Relaxed structures: Fm-3m Ag(110) on Fdd2 Ba3P4(010)

8 cells of Ag(110) on 2 of Ba3P4(010), with [001] along [101]; the film is strained by +1.9% and −4.6% in the plane and +2.0% along its normal. The learned potential PET-MAD placed the film on the substrate, for up to three pairs of terminations. DFT then relaxed up to 6 Å on each side of the interface, with the rest of the substrate held and the rest of the film rigid, and the same atoms of each slab alone.

The strained slab of Fm-3m Ag(110) alone (Ag64), relaxed in r2SCAN+rVV10:
64
Lattice="3.0919 7.4118 0 -9.2758 7.4118 0 0 0 24" pbc="T T F"
Ag -1.108 2.533 6.901
Ag -3.813 3.461 6.901
Ag 0.438 6.242 6.901
Ag -2.268 7.168 6.9
Ag -4.974 8.094 6.899
Ag -7.68 9.019 6.901
Ag -3.426 11.8 6.9
Ag -6.131 12.729 6.9
Ag 1.019 3.925 8.281
Ag -1.687 4.851 8.279
Ag -4.393 5.778 8.28
Ag -7.098 6.704 8.282
Ag 2.564 7.63 8.284
Ag -0.142 8.557 8.283
Ag -2.847 9.484 8.281
Ag -5.552 10.411 8.279
Ag -1.107 2.536 9.783
Ag -3.813 3.463 9.783
Ag 0.438 6.241 9.784
Ag -2.267 7.166 9.782
Ag -4.972 8.095 9.782
Ag -7.677 9.021 9.782
Ag -3.426 11.799 9.783
Ag -6.132 12.725 9.783
Ag 1.019 3.924 11.237
Ag -1.687 4.851 11.237
Ag -4.392 5.778 11.237
Ag -7.097 6.704 11.237
Ag 2.565 7.63 11.237
Ag -0.141 8.557 11.237
Ag -2.846 9.483 11.236
Ag -5.551 10.41 11.238
Ag -1.106 2.535 12.742
Ag -3.811 3.461 12.742
Ag 0.44 6.24 12.742
Ag -2.266 7.167 12.742
Ag -4.971 8.093 12.742
Ag -7.676 9.02 12.742
Ag -3.425 11.799 12.742
Ag -6.13 12.726 12.742
Ag 1.027 3.923 14.202
Ag -1.678 4.85 14.202
Ag -4.384 5.776 14.202
Ag -7.089 6.703 14.202
Ag 2.573 7.629 14.202
Ag -0.132 8.556 14.202
Ag -2.838 9.482 14.202
Ag -5.543 10.409 14.202
Ag -1.102 2.534 15.712
Ag -3.808 3.46 15.712
Ag 0.444 6.24 15.712
Ag -2.262 7.166 15.712
Ag -4.967 8.093 15.712
Ag -7.673 9.019 15.712
Ag -3.421 11.799 15.712
Ag -6.127 12.725 15.712
Ag 1.022 3.922 17.091
Ag -1.683 4.849 17.091
Ag -4.389 5.775 17.091
Ag -7.094 6.702 17.091
Ag 2.568 7.628 17.091
Ag -0.138 8.555 17.091
Ag -2.843 9.481 17.091
Ag -5.548 10.408 17.091
